Relaxed surfaces of Sr3Ga2O6 (R-3c)

Miller indices refer to the conventional cell with roughly a = 11.4 Å, c = 27.9 Å. A slab's termination, or an adsorbate's site, needn't be the most stable one. Unless it was free, the lattice is the bulk crystal's, which may come from another functional.

A (01-12) slab (24 Ga, 72 O and 36 Sr atoms), relaxed in r2SCAN with the first 58 atoms held:
132
Lattice="11.4535 0 0 0 11.4742 0 0 0 31.6123" pbc="T T F"
O 11.17 3.304 12.188
O 6.01 9.041 12.188
O 7.5 4.548 13.218
O 9.68 10.285 13.218
O 4.058 1.071 13.28
O 1.248 1.304 13.335
O 1.669 6.808 13.28
O 4.479 7.041 13.335
O 7.112 0.788 13.681
Sr 5.727 2.836 13.746
O 3.612 4.207 13.7
O 10.068 6.525 13.681
Sr 0 8.573 13.746
O 2.115 9.944 13.7
Ga 11.369 2.522 13.823
Ga 5.811 8.259 13.823
Ga 2.609 0.209 13.976
O 9.688 1.745 14.012
Ga 3.117 5.946 13.976
O 7.492 7.482 14.012
Ga 8.76 0.124 14.095
Ga 8.421 5.862 14.095
O 0.341 3.342 15.401
O 5.386 9.079 15.401
Sr 2.778 2.975 15.685
Sr 2.949 8.712 15.685
Sr 5.727 0.021 15.806
O 3.013 0.5 15.778
O 8.74 5.279 15.834
Sr 0 5.758 15.806
O 2.714 6.237 15.778
O 8.44 11.016 15.834
Sr 8.504 2.804 15.927
Sr 8.676 8.541 15.927
O 6.068 2.437 16.211
O 11.112 8.174 16.211
Ga 3.033 5.654 17.517
Ga 2.694 11.391 17.517
O 3.961 4.033 17.6
Ga 8.336 5.57 17.636
O 1.765 9.77 17.6
Ga 8.844 11.307 17.636
Ga 5.642 3.257 17.789
Ga 0.084 8.994 17.789
O 9.339 1.571 17.912
Sr 0 2.942 17.867
O 1.386 4.99 17.931
O 7.841 7.309 17.912
Sr 5.727 8.68 17.867
O 4.341 10.727 17.931
O 6.975 4.475 18.277
O 9.785 4.707 18.332
O 10.206 10.212 18.277
O 7.396 10.445 18.332
O 1.774 1.231 18.395
O 3.953 6.968 18.395
O 5.444 2.475 19.425
O 0.283 8.212 19.425
O 2.912 5.526 7.711
Sr 2.356 7.991 7.679
O 2.98 10.495 7.665
Sr 2.944 3.143 8.023
Sr 5.161 11.432 7.993
O 5.021 2.178 8.29
O 0.222 7.943 8.314
O 7.071 4.261 8.899
Ga 2.469 11.134 9.333
O 6.995 10.844 9.449
Ga 3.063 5.575 9.527
O 1.858 1.44 9.599
Ga 5.757 3.203 9.6
Sr 11.255 3.036 9.715
Ga 8.135 5.422 9.697
Ga 8.695 11.262 9.685
Ga 11.306 8.866 9.758
Sr 5.708 8.635 9.887
O 3.698 7.241 9.987
O 9.694 9.825 9.978
O 9.586 1.231 10.225
O 4.296 4.273 10.183
O 1.627 4.565 10.167
O 1.234 10.092 10.25
O 4.087 10.634 10.187
O 9.655 4.756 10.275
O 7.344 6.874 10.384
O 6.197 2.543 11.264
O 11.184 8.125 11.43
Sr 5.709 0.079 11.746
Sr 2.713 2.8 11.693
Sr 0.034 5.746 11.717
Sr 2.765 8.645 11.726
Sr 11.278 11.445 11.677
Sr 5.652 5.62 11.766
Sr 8.639 2.877 11.866
Sr 8.694 8.382 11.878
Sr 2.913 2.901 19.746
Sr 2.967 8.871 19.735
Sr 11.378 0.159 19.846
Sr 5.761 0.033 19.895
Sr 8.439 2.978 19.919
Sr 11.436 5.7 19.866
Sr 5.551 5.807 19.935
Sr 8.492 8.608 19.886
O 5.457 9.128 20.182
O 0.471 3.236 20.348
O 1.617 10.378 21.228
O 3.928 1.022 21.338
O 7.354 1.214 21.445
O 10.023 1.505 21.429
O 3.859 4.547 21.387
O 9.813 6.619 21.425
O 6.961 7.16 21.363
O 3.968 7.427 21.634
O 9.425 10.011 21.625
Sr 11.434 8.617 21.725
Ga 2.408 0.357 21.915
Sr 5.528 2.742 21.897
Ga 2.968 5.991 21.928
Ga 5.579 8.386 21.855
Ga 0.031 2.576 22.012
O 7.585 4.339 22.014
Ga 8.789 0.203 22.085
O 1.268 6.409 22.163
Ga 8.195 6.118 22.279
O 1.344 1.517 22.713
O 10.748 3.6 23.322
O 5.949 9.309 23.298
Sr 8.671 2.635 23.59
Sr 10.888 5.82 23.619
O 8.638 0.252 23.901
O 8.707 6.758 23.948
Sr 8.083 9.262 23.934

A (01-12) slab (24 Ga, 72 O and 36 Sr atoms), relaxed in r2SCAN with the first 58 atoms held:
132
Lattice="11.4535 0 0 0 11.4742 0 0 0 30.3064" pbc="T T F"
O 4.341 0.809 11.97
Sr 5.727 2.857 12.035
O 7.841 4.228 11.99
O 1.386 6.546 11.97
Sr 0 8.594 12.035
O 9.339 9.965 11.99
Ga 0.084 2.542 12.112
Ga 5.642 8.28 12.112
Ga 8.844 0.229 12.265
O 1.765 1.766 12.301
Ga 8.336 5.967 12.265
O 3.961 7.503 12.301
Ga 2.694 0.145 12.385
Ga 3.033 5.882 12.385
O 11.112 3.363 13.69
O 6.068 9.1 13.69
Sr 8.676 2.995 13.974
Sr 8.504 8.733 13.974
Sr 5.727 0.041 14.095
O 8.44 0.52 14.068
O 2.714 5.299 14.123
Sr 0 5.779 14.095
O 8.74 6.258 14.068
O 3.013 11.037 14.123
Sr 2.949 2.824 14.217
Sr 2.778 8.562 14.217
O 5.386 2.457 14.5
O 0.341 8.194 14.5
Ga 8.421 5.675 15.806
Ga 8.76 11.412 15.806
O 7.492 4.054 15.889
Ga 3.117 5.59 15.926
O 9.688 9.791 15.889
Ga 2.609 11.328 15.926
Ga 5.811 3.277 16.078
Ga 11.369 9.015 16.078
O 2.115 1.592 16.201
Sr 0 2.963 16.156
O 10.068 5.011 16.221
O 3.612 7.329 16.201
Sr 5.727 8.7 16.156
O 7.112 10.748 16.221
O 4.479 4.496 16.566
O 1.669 4.728 16.622
O 1.248 10.233 16.566
O 4.058 10.465 16.622
O 9.68 1.252 16.684
O 7.5 6.989 16.684
O 6.01 2.496 17.714
O 11.17 8.233 17.714
Sr 5.727 0.052 18.148
Sr 11.282 0.052 18.148
Sr 2.863 2.92 18.148
Sr 8.59 2.92 18.148
Sr 0 5.789 18.148
Sr 5.898 5.789 18.148
Sr 2.863 8.657 18.148
Sr 8.59 8.657 18.148
O 4.63 4.424 7.141
O 1.097 10.161 7.141
Sr 0.072 2.977 7.894
Ga 3.331 5.41 7.909
Sr 5.655 8.714 7.894
Ga 2.395 11.147 7.909
Ga 5.687 3.263 8.045
Ga 0.04 9 8.045
Ga 8.307 5.505 8.239
Ga 8.873 11.242 8.239
O 9.909 4.799 8.308
O 7.271 10.536 8.308
O 9.741 1.295 8.413
O 1.84 4.615 8.418
O 7.439 7.032 8.413
O 3.886 10.352 8.418
O 1.712 1.185 8.581
O 4.015 6.922 8.581
O 7.139 4.184 8.768
O 10.041 9.921 8.768
O 5.065 2.42 9.498
O 0.662 8.158 9.498
Sr 5.606 0.047 9.982
Sr 0.121 5.784 9.982
Sr 0.054 0.1 10.096
Sr 5.672 5.838 10.096
Sr 2.731 2.844 10.156
Sr 8.848 2.851 10.152
Sr 2.996 8.581 10.156
Sr 8.333 8.589 10.152
O 0.115 3.265 10.404
O 5.612 9.002 10.404
O 7.44 1.054 11.379
O 3.956 4.592 11.449
O 9.741 6.791 11.379
O 1.771 10.329 11.449
O 10.213 1.319 11.706
O 6.967 7.056 11.706
O 11.128 3.299 18.524
O 6.052 9.036 18.524
O 4.089 1.108 19.631
O 1.273 1.341 19.632
O 7.529 4.653 19.614
O 1.638 6.845 19.631
O 4.454 7.078 19.632
O 9.651 10.391 19.614
O 7.239 1.016 19.859
O 9.941 6.754 19.859
O 3.633 4.297 20.016
O 2.094 10.034 20.016
Sr 5.708 2.988 20.064
Sr 0.019 8.725 20.064
Ga 11.445 2.593 20.218
Ga 5.736 8.33 20.218
Ga 2.62 0.283 20.418
Ga 3.107 6.021 20.418
Ga 8.756 0.242 20.57
O 9.774 1.843 20.593
Ga 8.424 5.979 20.57
O 7.406 7.58 20.593
O 0.687 3.587 21.558
O 5.04 9.324 21.558
Sr 5.69 0.168 21.912
Sr 0.037 5.905 21.912
Sr 2.971 3.066 22.104
Sr 2.756 8.803 22.104
O 3.073 0.565 22.176
Sr 8.319 3.064 22.213
O 9.004 5.332 22.189
O 2.654 6.302 22.176
Sr 8.861 8.801 22.213
O 8.177 11.069 22.189
O 5.933 2.575 22.361
O 11.248 8.312 22.361
